Relaxed structures: amorphous SiO2/HfO2 with an oxide layer of 75% Ca and 25% Al

Each slab has the added oxide between SiO2 below and HfO2 above. Learned potentials melted, quenched and relaxed it. DFT then relaxed only its middle, for up to 12 steps.

A slab (Al2Ca6Hf24O105Si24), relaxed in r2SCAN:
161
Lattice="10.5 0 0 0 10.5 0 0 0 28" pbc="T T F"
O 7.549 8.555 5.066
O 9.002 6.321 5.247
O 10.416 8.448 5.203
O 5.518 10.246 5.41
O 6.22 2.295 5.598
Si 8.935 7.883 5.607
O 3.552 1.296 5.708
O 8.865 1.651 5.791
O 2.268 9.375 5.819
O 0.997 1.225 5.936
O 2.024 6.709 5.86
O 0.493 4.634 6.006
Si 5.123 1.172 6.088
O 8.237 4.099 6.057
Si 1.264 8.144 6.107
Si 6.49 9.203 6.145
Si 2.34 0.419 6.342
Si 7.66 2.62 6.31
Si 9.44 5.14 6.276
Si 1.809 5.321 6.726
Si 10.136 1.412 6.761
O 3.163 4.462 7.029
O 5.609 8.139 7.001
O 8.773 8.165 7.216
O 7.305 10.165 7.193
O 9.89 0.076 7.639
O 5.156 1.197 7.726
O 0.75 8.021 7.656
O 10.246 2.674 7.79
O 9.471 5.821 7.753
O 7.465 2.416 7.914
Si 8.641 9.618 7.918
O 2.434 0.303 7.952
O 1.423 5.681 8.279
O 5.323 3.706 8.426
Si 4.047 4.688 8.421
O 4.529 6.225 8.432
Si 0.167 6.698 8.452
Si 5.025 7.752 8.477
Si 6.013 2.256 8.623
O 3.753 8.69 8.893
Si 2.982 10.074 9.286
Si 10.183 2.875 9.403
O 6.261 7.744 9.514
O 8.299 9.463 9.478
O 1.24 2.673 9.85
O 3.392 4.208 9.841
O 10.343 6.817 10.035
O 9.242 1.724 10.066
O 9.716 4.286 10.063
O 1.653 9.687 10.12
O 6.132 1.846 10.156
O 3.853 0.555 10.259
Si 7.091 8.821 10.362
Si 2.154 3.686 10.701
O 6.014 9.857 10.928
Si 10.35 5.486 11.031
Si 5.272 0.789 11.063
O 1.393 4.978 11.257
O 7.863 8.206 11.638
Si 8.961 1.697 11.659
Si 1.453 9.317 11.67
O 10.378 9.143 11.952
O 2.517 2.805 12.088
O 2.264 8.023 12.089
O 8.42 0.27 12.233
O 10.491 1.853 12.309
O 8.184 2.915 12.305
O 9.79 5.657 12.511
Si 8.849 9.195 12.451
O 1.999 0.135 12.564
O 5.259 1.309 12.573
Si 1.532 1.661 12.794
Al 2.577 7.576 13.726
Ca 6.604 3.054 13.787
Ca 9.732 3.647 13.891
O 8.795 8.873 14.014
Ca 3.547 3.858 14.076
O 4.225 8.079 14.182
O 2.794 5.897 14.281
Ca 4.626 10.311 14.324
O 1.29 2.04 14.351
Ca 9.718 6.879 14.526
Ca 9.776 0.288 14.751
O 5.422 5.116 14.805
O 1.409 8.4 14.753
O 3.856 1.788 14.902
O 8.245 4.871 14.873
O 8.145 1.933 15.022
Al 4.457 6.591 15.093
Hf 2.417 1.699 16.207
Hf 7.043 5.292 16.315
O 3.246 10.234 16.337
O 3.29 3.713 16.415
O 5.777 7.111 16.407
O 8.339 7.063 16.439
O 0.741 0.036 16.484
O 0.706 3.571 16.466
O 3.225 6.891 16.533
O 5.957 10.344 16.451
O 6.256 3.321 16.596
O 0.56 6.743 16.579
O 8.531 10.25 16.584
Hf 7.242 1.507 16.747
Hf 1.925 8.689 16.698
Hf 1.989 5.206 16.959
Hf 7.285 8.68 17.009
O 8.711 4.94 17.786
O 3.506 1.706 17.988
O 8.746 1.822 17.996
Hf 4.693 3.462 18.017
Hf 4.534 10.415 18.032
Hf 10.035 3.385 18.097
Hf 9.701 6.791 18.053
Hf 4.557 6.935 18.148
Hf 9.98 10.458 18.089
O 3.431 8.682 18.291
O 3.413 5.181 18.42
O 5.951 5.247 18.403
O 8.682 8.591 18.441
O 0.708 8.703 18.405
O 5.962 1.598 18.519
O 5.968 8.663 18.546
O 0.692 1.654 18.582
O 0.703 5.162 18.584
O 4.814 3.42 20.195
O 10.066 3.423 20.185
O 4.816 6.917 20.194
O 10.067 6.916 20.184
O 4.819 10.417 20.193
O 10.07 10.415 20.184
O 2.094 3.412 20.387
O 7.341 3.416 20.39
O 2.094 6.911 20.389
O 7.343 6.915 20.39
O 2.097 10.412 20.384
O 7.344 10.415 20.385
Hf 0.984 1.661 20.669
Hf 6.231 1.664 20.678
Hf 0.981 5.162 20.672
Hf 6.229 5.166 20.68
Hf 0.984 8.661 20.669
Hf 6.232 8.665 20.678
Hf 3.565 3.411 21.779
Hf 8.819 3.415 21.772
Hf 3.566 6.911 21.779
Hf 8.82 6.913 21.773
Hf 3.566 10.411 21.776
Hf 8.82 10.413 21.77
O 4.862 1.665 22.15
O 10.114 1.667 22.139
O 10.113 5.167 22.146
O 4.862 8.664 22.15
O 10.114 8.663 22.141
O 2.42 1.66 22.2
O 7.675 1.664 22.2
O 2.419 5.159 22.202
O 4.86 5.166 22.153
O 7.672 5.165 22.203
O 2.42 8.663 22.2
O 7.674 8.666 22.201

A slab (Al2Ca6Hf24O105Si24), relaxed in r2SCAN:
161
Lattice="10.5 0 0 0 10.5 0 0 0 29" pbc="T T F"
O 5.884 4.93 5.427
O 6.747 2.186 5.514
O 7.482 9.965 5.58
O 4.007 6.961 5.712
O 6.456 7.503 5.725
O 4.28 2.982 5.876
O 2.08 8.963 5.92
O 2.395 1.121 5.996
O 1.597 6.34 6.049
Si 5.82 3.424 6.083
O 1.711 3.65 6.08
Si 5.43 6.338 6.155
Si 7.099 0.85 6.38
Si 2.645 7.499 6.401
O 8.898 7.745 6.438
Si 7.484 8.54 6.391
Si 2.865 2.581 6.516
O 9.919 5.189 6.499
Si 1.023 4.974 6.691
Si 1.762 10.338 6.75
O 0.201 0.15 7.08
O 5.765 0.5 7.28
Si 9.241 6.435 7.328
O 8.332 1.097 7.4
O 6.34 3.605 7.624
O 5.428 6.012 7.77
O 7.07 8.876 7.939
O 7.943 5.783 8.02
O 2.886 7.628 8.006
O 3.097 2.569 8.116
Si 9.657 0.679 8.21
O 2.472 10.2 8.194
O 1.308 4.886 8.293
Si 6.574 5.019 8.407
O 10.321 6.966 8.45
Si 6.027 9.979 8.53
Si 3.154 8.936 8.928
O 10.076 2.051 9.004
O 4.735 9.194 9.058
Si 0.489 5.728 9.421
O 9.508 10.2 9.477
Si 3.253 2.502 9.7
O 6.499 0.379 9.785
O 6.42 4.68 9.963
O 4.074 1.259 10.223
O 10.42 4.427 10.32
Si 9.886 2.822 10.389
O 2.692 8.697 10.443
O 2.642 3.577 10.6
O 1.089 6.661 10.607
O 8.338 3.05 10.705
Si 5.537 0.905 11.014
Si 9.801 0.025 11.097
Si 6.946 3.694 11.171
O 10.457 1.59 11.325
Si 1.442 8.144 11.337
O 5.975 2.426 11.444
O 0.38 9.326 11.401
O 8.556 10.389 12.019
Ca 2.058 5.116 12.175
O 5.402 10.328 12.166
O 4.32 6.084 12.388
O 7.131 4.628 12.455
O 1.934 7.691 12.772
Ca 4.305 8.376 12.992
O 3.461 3.98 13.698
Ca 7.283 10.074 13.67
Si 4.284 5.431 13.838
Si 7.201 4.856 14.069
O 0.959 4.226 14.194
O 2.089 1.756 14.474
O 8.091 6.129 14.492
O 5.676 5.087 14.607
Si 2.258 3.387 14.674
O 7.814 3.454 14.693
O 3.371 9.755 14.744
O 3.448 6.44 14.784
O 6.014 8.66 14.843
O 6.139 0.929 15.134
Ca 1.726 7.945 15.052
Si 2.34 0.402 15.357
Ca 9.662 4.553 15.633
O 0.921 10.105 15.55
Al 7.254 2.14 15.763
O 8.684 8.844 15.832
Hf 5.051 10.047 16.109
O 2.706 3.628 16.208
Hf 7.266 7.544 16.236
O 8.536 1.116 16.515
O 3.223 0.814 16.676
O 7.627 5.667 16.924
Ca 3.64 5.838 16.904
Hf 9.86 10.116 16.948
O 2.283 7.591 17.143
O 5.378 8.093 17.175
O 6.964 2.974 17.257
O 0.208 3.721 17.412
O 5.833 0.477 17.777
Hf 2.01 2.546 17.826
O 0.792 0.906 17.87
O 10.402 8.354 18.022
O 5.114 4.576 18.121
O 7.613 7.964 18.39
Hf 7.186 4.655 18.514
Hf 7.64 1.563 18.574
O 2.185 4.426 18.785
O 9.105 0.159 18.948
Hf 2.091 7.984 19
O 3.551 2.315 19.189
O 8.645 3.22 19.183
O 8.958 5.732 19.185
Hf 5.509 7.916 19.218
O 3.76 9.319 19.159
Hf 0.009 4.375 19.273
O 3.697 6.61 19.319
Hf 4.684 0.643 19.432
Hf 9.301 7.646 19.45
Al 0.193 0.726 19.608
Hf 3.969 4.514 19.63
O 0.839 6.398 19.821
O 6.216 2.265 19.855
O 0.814 2.458 19.862
O 6.287 6.066 19.889
O 1.065 9.659 19.941
O 6.208 9.674 19.965
O 4.967 0.851 21.508
O 10.216 0.853 21.506
O 4.963 4.34 21.51
O 10.212 4.341 21.516
O 4.965 7.841 21.503
O 10.214 7.839 21.505
O 2.24 0.844 21.697
O 7.49 0.847 21.704
O 2.237 4.34 21.71
O 7.488 4.344 21.713
O 2.236 7.837 21.694
O 7.488 7.845 21.701
Hf 1.121 2.591 21.996
Hf 6.372 2.595 21.998
Hf 1.12 6.088 21.995
Hf 6.372 6.093 21.992
Hf 1.125 9.591 21.983
Hf 6.375 9.595 21.991
Hf 3.706 0.84 23.087
Hf 8.96 0.845 23.091
Hf 3.708 4.338 23.093
Hf 8.956 4.343 23.099
Hf 3.705 7.838 23.082
Hf 8.957 7.844 23.088
O 2.557 2.586 23.522
O 4.996 2.592 23.467
O 7.809 2.593 23.526
O 10.248 2.59 23.47
O 2.558 6.093 23.519
O 4.996 6.092 23.459
O 7.807 6.099 23.521
O 10.247 6.095 23.467
O 2.558 9.588 23.508
O 4.996 9.592 23.455
O 7.809 9.594 23.519
O 10.248 9.595 23.45

A slab (Al2Ca6Hf24O105Si24), relaxed in r2SCAN:
161
Lattice="10.5 0 0 0 10.5 0 0 0 29" pbc="T T F"
O 0.84 8.941 5.415
O 9.098 7.178 5.657
O 5.346 7.885 5.734
O 3.725 9.862 5.678
O 8.989 4.465 5.92
O 6.382 10.398 5.869
O 1.665 0.791 5.982
O 8.192 1.866 6.075
O 2.261 3.598 6.146
O 4.191 5.452 6.111
O 6.791 5.821 6.135
Si 2.143 9.735 6.119
Si 9.937 8.491 6.194
Si 5.168 9.394 6.302
O 8.937 9.77 6.284
Si 8.383 5.905 6.404
Si 5.375 6.476 6.533
Si 7.77 0.373 6.583
Si 1.586 2.216 6.744
Si 9.028 3.075 6.771
Si 2.922 4.879 6.938
O 0.037 2.566 6.95
O 1.899 6.135 7.177
O 2.336 8.826 7.48
O 10.449 7.977 7.649
O 5.347 9.317 7.93
O 8.534 5.994 8.029
Si 1.474 7.513 7.957
O 2.355 1.893 8.13
O 5.153 6.781 8.13
O 7.542 0.557 8.178
O 8.458 3.424 8.27
O 3.437 4.273 8.369
Si 5.214 8.133 9.045
Si 8.52 4.809 9.14
Si 2.932 2.97 9.184
Si 8.373 1.223 9.327
O 1.152 7.066 9.518
O 9.79 0.775 9.635
O 7.122 4.839 9.911
O 6.6 8.02 9.871
O 4.266 2.437 9.983
O 3.995 8.421 10.005
O 9.823 5.098 10.064
O 7.413 1.966 10.309
O 1.843 3.274 10.343
Si 10.424 6.606 10.52
O 9.041 7.497 10.584
Si 7.529 7.745 11.143
Ca 0.427 0.068 11.546
Si 6.711 4.838 11.47
Si 4.578 2.734 11.554
Si 3.466 8.45 11.589
O 2.1 9.237 11.634
O 5.204 4.277 11.688
Si 7.301 2.092 11.927
O 3.368 6.806 11.895
Si 1.742 3.038 11.997
O 6.916 6.384 11.965
O 0.489 6.641 12.016
O 7.498 9.027 12.101
O 5.741 1.798 12.208
O 7.689 3.688 12.161
O 0.534 2.12 12.444
O 3.244 2.466 12.389
O 8.32 1.043 12.517
Al 2.023 6.067 12.672
O 4.584 8.93 12.657
O 1.617 4.419 12.773
O 9.798 9.511 13.218
Si 8.297 10.005 13.151
Ca 9.514 3.536 13.842
Ca 4.88 6.951 13.753
Ca 10.321 7.518 14.183
O 8.934 5.645 14.282
O 2.31 6.492 14.337
O 7.466 10.172 14.49
Ca 5.101 10.115 14.559
O 7.641 2.849 14.781
O 6.513 7.745 15.007
O 5.788 4.647 15.43
O 3.923 8.214 15.518
O 5.273 1.753 15.559
Si 6.304 3.04 15.604
Hf 7.563 6.17 15.56
Si 2.569 7.308 15.723
O 8.899 7.901 15.929
O 1.219 8.142 15.928
Al 7.749 9.283 15.992
O 3.104 6.354 16.979
O 6.294 9.676 16.963
O 8.975 10.195 17.037
O 6.306 3.124 17.31
O 8.326 5.633 17.283
O 8.93 2.968 17.426
O 5.928 6.54 17.409
O 3.825 10.168 17.437
O 3.724 3.086 17.464
Hf 4.867 8.324 17.517
Hf 10.264 8.449 17.477
O 0.895 3.041 17.556
O 0.472 6.41 17.646
O 0.934 10.191 17.595
Hf 4.823 1.399 17.715
Hf 4.844 4.792 17.717
Hf 10.119 1.328 17.923
Hf 10.015 4.639 18.012
O 8.72 7.955 18.726
O 3.366 8.179 18.879
Hf 7.572 2.966 19.03
Hf 2.301 3.065 19.021
Hf 2.064 6.536 18.971
Hf 7.419 6.49 19.018
Ca 7.557 9.95 18.986
Hf 2.347 10.054 19.003
O 3.395 4.941 19.114
O 3.406 1.328 19.226
O 8.764 1.347 19.335
O 6.097 1.397 19.29
O 6.075 4.697 19.356
O 6.096 8.138 19.414
O 0.912 8.318 19.416
O 0.932 1.329 19.507
O 0.923 4.736 19.522
O 8.689 4.693 19.51
O 2.031 3.011 21.137
O 7.279 3.022 21.129
O 2.033 6.517 21.136
O 7.282 6.508 21.128
O 2.029 10.013 21.136
O 7.277 10.01 21.128
O 4.753 3.015 21.323
O 10.005 3.015 21.323
O 4.756 6.514 21.321
O 10.008 6.516 21.328
O 4.751 10.015 21.324
O 10.003 10.015 21.323
Hf 0.622 1.265 21.619
Hf 5.869 1.265 21.611
Hf 0.625 4.765 21.619
Hf 5.876 4.765 21.614
Hf 0.624 8.266 21.621
Hf 5.871 8.265 21.611
Hf 3.29 3.013 22.719
Hf 8.537 3.014 22.712
Hf 3.293 6.513 22.717
Hf 8.537 6.512 22.715
Hf 3.287 10.013 22.72
Hf 8.535 10.013 22.712
O 1.996 1.263 23.091
O 4.439 1.264 23.143
O 7.245 1.266 23.077
O 9.686 1.264 23.141
O 2.001 4.766 23.089
O 4.443 4.764 23.142
O 7.248 4.766 23.09
O 9.69 4.763 23.143
O 1.999 8.266 23.092
O 4.441 8.263 23.14
O 7.247 8.262 23.081
O 9.687 8.266 23.144

A slab (Al2Ca6Hf24O105Si24), relaxed in r2SCAN:
161
Lattice="10.5 0 0 0 10.5 0 0 0 29" pbc="T T F"
O 9.739 0.756 5.358
O 1.187 9.284 5.488
O 9.006 8.667 5.686
O 8.738 3.546 5.785
O 8.251 6.157 5.77
Si 10.173 9.781 5.944
O 2.245 6.961 6.145
O 3.973 8.956 6.087
O 6.047 0.08 6.203
Si 9.345 2.083 6.269
O 5.645 2.652 6.295
O 3.972 4.904 6.294
O 6.487 8.022 6.356
Si 2.411 8.58 6.36
Si 8.047 7.609 6.483
Si 8.325 4.835 6.707
O 3.032 2.526 6.813
Si 5.438 9.182 6.763
O 0.265 2.458 6.935
Si 4.377 3.445 6.926
Si 6.451 1.424 7.007
O 8.058 1.578 7.129
Si 2.793 5.747 7.073
O 1.712 4.614 7.545
Si 1.647 2.975 7.567
O 6.914 4.845 7.554
O 10.213 9.863 7.566
O 9.506 5.06 7.819
O 2.159 9.079 7.896
O 8.411 7.379 8.092
O 3.34 6.514 8.386
O 5.422 9.258 8.406
O 5.941 1.275 8.54
O 4.755 3.789 8.487
O 0.404 7.352 8.489
Si 0.667 8.96 8.509
Si 9.608 6.411 8.718
Si 6.05 4.673 8.935
O 1.731 2.239 8.996
O 5.543 6.144 9.46
Si 5.658 10.481 9.496
Si 3.999 6.587 9.85
O 0.513 9.424 10.008
O 6.904 4.08 10.175
O 10.37 3.531 10.349
O 9.397 6.079 10.272
O 4.301 0.117 10.412
Si 1.192 2.56 10.475
O 4.107 8.038 10.521
O 6.833 10.084 10.506
Ca 7.077 7.807 10.717
O 3.22 5.675 10.91
O 0.848 1.211 11.226
Si 9.959 4.829 11.221
O 2.321 3.317 11.306
Si 3.901 9.392 11.45
Si 0.877 10.123 11.417
Si 7.008 4.497 11.796
O 2.338 9.589 11.874
Si 2.37 4.785 11.977
O 0.786 5.325 12.009
O 6.492 6.005 11.961
O 8.675 4.559 12.163
O 10.142 9.848 12.378
O 6.384 3.31 12.69
O 4.927 9.248 12.669
Ca 6.708 0.14 12.792
O 7.881 8.444 12.756
O 3.034 4.678 13.395
Si 9.217 9.059 13.455
Ca 5.598 7.064 13.829
Ca 8.796 6.12 14.182
O 10.131 7.989 14.176
O 8.566 10.23 14.437
Al 6.319 3.573 14.472
O 6.812 5.213 14.649
O 3.662 6.672 14.927
O 9.948 2.252 15.049
O 6.887 2.007 15.117
Hf 3.301 4.696 15.402
O 4.796 3.373 15.466
O 9.987 4.887 15.467
O 1.745 3.597 15.84
Hf 8.591 1.081 15.903
Si 0.132 3.475 15.874
O 5.799 7.796 16.108
O 8.477 7.371 16.29
Ca 10.472 8.473 16.318
Al 4.116 7.312 16.486
O 9.897 0.082 17.132
Hf 5.54 2.118 17.055
Si 7.076 7.522 17.061
O 6.974 0.55 17.218
O 3.726 5.706 17.235
O 10.11 3.155 17.414
Ca 8.807 5.167 17.376
O 3.324 8.509 17.407
O 7.029 3.385 17.544
O 4.004 0.871 17.716
O 6.877 6.121 17.895
O 4.069 3.334 18.372
O 7.135 8.504 18.377
O 0.34 5.461 18.488
O 0.391 8.582 18.476
Hf 0.065 0.029 19.024
O 1.353 1.75 19.109
Hf 7.139 10.419 19.142
Hf 3.813 5.294 19.198
O 8.624 1.53 19.252
Hf 3.453 1.726 19.32
Hf 0.334 3.575 19.268
Hf 3.598 8.597 19.328
O 5.846 1.669 19.37
O 4.924 7.046 19.426
Hf 7.327 3.034 19.464
O 2.413 6.896 19.677
Hf 0.347 7.054 19.672
Hf 6.922 6.736 19.819
O 8.869 6.783 19.811
O 8.974 4.173 19.944
O 2.105 9.929 19.937
O 2.136 4.25 19.985
O 5.792 4.714 19.985
O 5.356 9.69 19.958
O 8.968 9.733 19.994
O 0.231 3.052 21.578
O 3.756 3.053 21.58
O 7.244 3.05 21.584
O 0.246 8.303 21.576
O 3.766 8.304 21.573
O 7.256 8.302 21.578
O 0.247 0.33 21.769
O 3.752 0.332 21.767
O 7.25 0.332 21.776
O 0.248 5.578 21.776
O 3.754 5.579 21.777
O 7.25 5.581 21.782
Hf 1.999 4.472 22.061
Hf 5.502 4.466 22.069
Hf 8.996 4.466 22.067
Hf 2 9.721 22.053
Hf 5.502 9.717 22.057
Hf 8.998 9.716 22.059
Hf 0.243 1.804 23.161
Hf 3.748 1.802 23.162
Hf 7.246 1.803 23.169
Hf 0.252 7.055 23.162
Hf 3.757 7.057 23.161
Hf 7.255 7.057 23.168
O 1.991 3.102 23.528
O 5.496 3.1 23.546
O 8.99 3.1 23.544
O 2.007 8.355 23.525
O 5.507 8.354 23.537
O 9.003 8.353 23.539
O 1.997 0.662 23.579
O 5.494 0.657 23.584
O 8.999 0.657 23.587
O 2.003 5.915 23.585
O 5.501 5.912 23.593
O 9.005 5.91 23.59

A slab (Al2Ca6Hf24O105Si24), relaxed in r2SCAN:
161
Lattice="10.5 0 0 0 10.5 0 0 0 28" pbc="T T F"
O 8.508 2.124 5.132
O 8 7.351 5.143
O 0.157 7.94 5.1
O 2.84 7.321 5.182
O 0.565 1.267 5.287
O 5.411 6.386 5.347
O 2.162 9.77 5.296
O 5.884 2.443 5.372
O 3.276 1.653 5.503
O 7.429 4.682 5.5
O 9.048 9.944 5.498
Si 1.643 8.293 5.679
Si 9.2 8.319 5.749
Si 9.534 1 5.765
Si 7.337 3.072 5.806
Si 6.974 6.236 5.819
Si 1.981 0.748 5.912
Si 3.934 6.487 6.041
Si 4.66 1.943 6.321
O 3.195 5.057 6.267
O 4.979 0.571 7.137
O 1.437 8.235 7.276
O 9.583 1.3 7.369
O 7.467 2.858 7.414
O 4.41 3.12 7.411
O 7.012 6.582 7.42
O 9.196 7.953 7.352
O 4.149 7.168 7.483
O 1.915 0.639 7.557
Si 3.121 4.091 7.554
O 1.792 3.168 7.686
O 7.395 0.229 7.984
Si 8.22 1.629 8.172
Si 5.835 0.018 8.39
Si 8.152 7.243 8.38
Si 1.863 1.843 8.649
O 5.47 8.985 8.642
Si 4.421 7.818 8.877
Si 1.487 8.305 8.868
O 3.341 4.819 8.997
O 8.861 6.117 9.302
O 0.878 6.896 9.355
O 3.023 8.401 9.425
O 0.481 2.049 9.467
O 7.706 8.313 9.489
O 0.76 9.58 9.504
O 8.534 2.284 9.64
O 5.474 0.831 9.725
O 2.571 1.048 9.934
O 0.105 4.429 9.954
O 4.885 6.727 9.974
Si 10.273 5.995 10.065
Si 9.92 2.933 10.285
Si 4.071 5.326 10.379
Si 1.498 10.473 10.682
O 5.214 4.281 10.896
Si 7.67 8.682 11.057
O 7.358 10.28 11.188
Si 5.858 0.5 11.283
O 3.032 5.718 11.524
O 0.342 0.527 11.684
O 10.385 6.336 11.689
O 9.154 8.573 11.698
O 2.156 9.459 11.772
O 6.269 1.964 11.893
O 9.818 3.045 11.872
O 6.638 7.767 11.894
Ca 3.913 8.094 12.043
O 4.894 10.117 12.146
Si 5.293 3.261 12.161
O 3.755 2.66 12.284
Ca 1.257 4.511 12.329
Ca 8.806 1.154 12.729
Si 9.876 7.549 12.731
Al 1.015 10.174 13.146
O 5.874 3.838 13.542
O 0.507 8.388 13.545
O 2.419 0.646 13.721
Si 3.078 2.107 13.667
O 8.81 6.844 13.717
Hf 6.836 7.737 13.919
O 2.006 3.282 14.033
O 10.392 0.535 14.296
O 4.8 7.838 14.316
O 7.485 9.49 14.265
O 7.81 1.694 14.759
O 4.215 1.932 14.78
O 0.784 5.482 15.13
Hf 6.085 2.553 15.166
Ca 9.042 4.919 15.186
Ca 4.007 10.116 15.24
Al 2.073 4.339 15.51
O 6.836 6.512 15.502
O 3.548 5.254 15.835
Ca 0.792 7.75 15.84
Hf 7.764 0.008 15.98
Hf 0.614 1.254 16.005
Hf 4.615 6.841 16.173
O 1.772 10.056 16.171
O 5.91 0.76 16.302
O 2.078 2.827 16.544
O 9.883 3.17 16.476
O 6.446 3.815 16.544
O 8.974 8.585 16.625
O 3.099 8.02 16.686
O 6.095 8.736 16.835
O 9.546 0.542 16.892
Hf 7.581 7.222 17.324
O 8.942 5.694 17.408
O 5.76 6.173 17.869
O 3.84 0.589 18.003
O 7.582 0.151 18.191
Hf 9.54 3.964 18.224
Hf 2.464 9.475 18.162
O 1.221 0.734 18.313
Hf 5.65 10.095 18.314
Hf 2.508 2.25 18.391
Hf 5.949 4.265 18.395
Hf 9.439 9.689 18.41
O 0.695 8.574 18.711
O 4.306 3.238 18.828
O 0.831 3.344 18.919
O 7.734 3.383 18.881
O 4.271 8.714 18.93
O 7.953 8.277 18.964
O 2.524 4.567 20.53
O 6.021 4.573 20.528
O 9.522 4.567 20.525
O 2.525 9.815 20.529
O 6.022 9.822 20.526
O 9.519 9.818 20.526
O 2.522 2.038 20.722
O 6.021 2.045 20.72
O 9.523 2.041 20.722
O 2.522 7.288 20.723
O 6.022 7.295 20.727
O 9.522 7.29 20.717
Hf 0.773 3.155 21.011
Hf 4.271 3.158 21.011
Hf 7.772 3.159 21.009
Hf 0.772 8.404 21.009
Hf 4.27 8.407 21.013
Hf 7.772 8.409 21.009
Hf 2.521 0.568 22.113
Hf 6.021 0.572 22.11
Hf 9.52 0.57 22.111
Hf 2.521 5.818 22.115
Hf 6.021 5.822 22.114
Hf 9.521 5.821 22.109
O 0.771 1.716 22.541
O 4.271 1.718 22.537
O 7.77 1.719 22.535
O 0.771 4.525 22.483
O 4.273 4.526 22.486
O 7.772 4.527 22.483
O 0.769 6.967 22.538
O 4.269 6.968 22.541
O 7.775 6.969 22.537
O 0.77 9.774 22.48
O 4.273 9.776 22.487
O 7.772 9.777 22.485

A slab (Al2Ca6Hf24O105Si24), relaxed in r2SCAN:
161
Lattice="10.5 0 0 0 10.5 0 0 0 29" pbc="T T F"
O 2.934 7.616 5.256
O 2.021 5.082 5.409
O 2.283 10.496 5.624
O 10.009 3.853 5.775
O 4.697 5.555 5.814
Si 3.159 6.142 5.94
O 1.854 2.555 6.029
O 7.084 4.106 6.03
Si 2.674 8.983 6.138
Si 1.091 3.98 6.208
O 6.705 0.15 6.388
Si 2.622 1.268 6.608
O 4.266 1.364 6.595
Si 8.585 3.684 6.621
O 9.384 10.019 6.585
Si 6.032 5.204 6.704
O 4.204 9.258 6.715
Si 5.177 0.056 6.995
O 8.49 2.088 6.965
O 6.965 6.523 6.957
O 1.292 8.655 6.969
Si 8.154 0.487 7.116
O 9.471 7.399 7.188
Si 10.236 8.835 7.38
O 2.877 6.383 7.527
O 1.141 4.42 7.774
O 8.774 4.814 7.801
Si 8.352 6.4 7.82
O 2.164 1.002 8.167
O 5.543 4.683 8.178
Si 2.068 5.465 8.59
O 5.476 10.496 8.558
O 8.065 0.122 8.694
O 10.206 9.215 8.961
O 8.082 6.766 9.345
O 3.229 4.737 9.455
Si 4.76 5.339 9.455
O 1.038 6.279 9.517
Si 2.36 1.093 9.792
O 4.783 6.884 9.806
Si 9.059 9.987 9.801
Si 5.395 0.896 9.93
O 3.908 1.537 10.035
O 6.467 2.127 10.122
O 1.22 2.211 10.176
O 8.976 3.013 10.518
O 5.652 4.588 10.594
O 9.718 0.616 10.732
O 8.24 8.955 10.744
O 2.176 10.262 10.736
Si 8.35 7.337 10.809
Si 10.297 2.12 10.94
Si 0.824 6.515 11.106
Si 7.524 2.731 11.215
O 5.712 10.382 11.21
O 9.775 6.922 11.386
O 1.814 7.761 11.454
Ca 4.692 8.012 11.625
O 7.151 6.706 11.728
Si 6.288 5.305 11.864
O 1.098 5.208 11.964
Si 1.693 9.305 12.025
O 7.597 1.508 12.31
O 7.308 4.049 12.259
O 0.078 2.463 12.498
Si 6.36 0.428 12.67
O 0.341 9.678 12.69
O 5.09 5.787 12.807
Al 0.925 3.938 13.11
O 2.951 9.209 13.129
O 7.22 9.759 13.414
Ca 9.48 0.565 13.615
O 5.251 1.051 13.568
O 2.599 3.624 13.679
O 4.988 8.228 14.229
Hf 4.014 4.855 14.289
O 2.888 6.751 14.307
Si 3.381 8.29 14.436
O 0.094 4.266 14.628
Al 6.555 8.782 14.723
O 5.603 3.919 14.847
Ca 7.95 4.078 14.751
O 7.808 7.581 15.078
O 0.634 0.707 15.294
O 8.275 1.888 15.448
O 0.051 8.169 15.427
Ca 5.675 1.688 15.569
Ca 1.777 2.683 15.597
Ca 1.063 6.098 15.575
O 2.843 8.858 15.917
Si 9.09 7.733 16.029
O 3.057 4.848 16.151
O 6.225 9.693 16.182
O 3.671 1.656 16.552
Hf 0.617 9.863 16.558
O 9.385 6.32 16.802
O 8.937 9.085 16.974
O 7.467 3.898 17.12
Hf 8.58 2.103 17.331
O 10.154 0.735 17.839
O 1.83 6.904 17.812
Hf 3.295 8.521 17.943
Hf 7.156 9.497 17.884
O 1.894 3.354 17.972
O 9.755 3.65 18.026
Hf 3.273 5.126 18.065
O 4.454 6.764 18.148
O 2.082 10.25 18.125
O 7.193 0.941 18.159
Hf 8.322 5.253 18.237
O 7.233 7.082 18.316
Hf 3.239 1.845 18.372
O 5.071 9.214 18.754
O 4.47 3.661 18.86
O 10.462 8.726 19.291
Hf 0.545 3.535 19.528
Hf 0.822 7.014 19.594
Hf 5.798 7.369 19.647
Hf 0.273 0.168 19.725
O 2.083 5.159 19.795
O 9.902 5.448 19.814
O 1.707 1.762 19.901
O 2.709 8.212 19.919
O 4.295 1.285 19.975
O 7.322 4.616 19.98
O 7.18 9.214 19.997
O 9.62 1.847 20.157
Hf 5.576 3.768 20.627
O 4.748 5.781 20.775
Hf 5.66 10.487 20.78
O 6.554 2.035 21.067
O 7.145 6.95 21.218
O 5.107 8.457 21.423
O 1.58 10.265 21.421
O 1.215 3.621 21.547
O 9.591 10.24 21.545
O 1.434 6.881 21.561
Hf 2.791 1.629 21.683
Hf 8.397 1.486 21.835
O 3.84 3.447 21.836
Hf 8.43 5.309 21.801
O 9.477 7.099 21.799
Hf 2.734 5.242 21.861
Hf 3.022 8.666 21.87
O 9.086 3.405 22.04
O 4.018 0.089 22.108
Hf 8.093 8.608 22.206
O 7.09 10.402 22.204
O 6.521 4.821 22.581
Hf 5.648 6.685 22.66
O 3.652 6.832 22.921
Hf 0.398 10.338 23.134
Hf 0.222 3.454 23.241
O 1.61 1.67 23.346
Hf 0.337 6.992 23.26
O 9.606 1.488 23.528
O 1.691 8.717 23.5
O 1.603 5.096 23.569
O 9.627 5.279 23.581
O 6.923 7.812 23.611
O 9.664 8.749 23.685
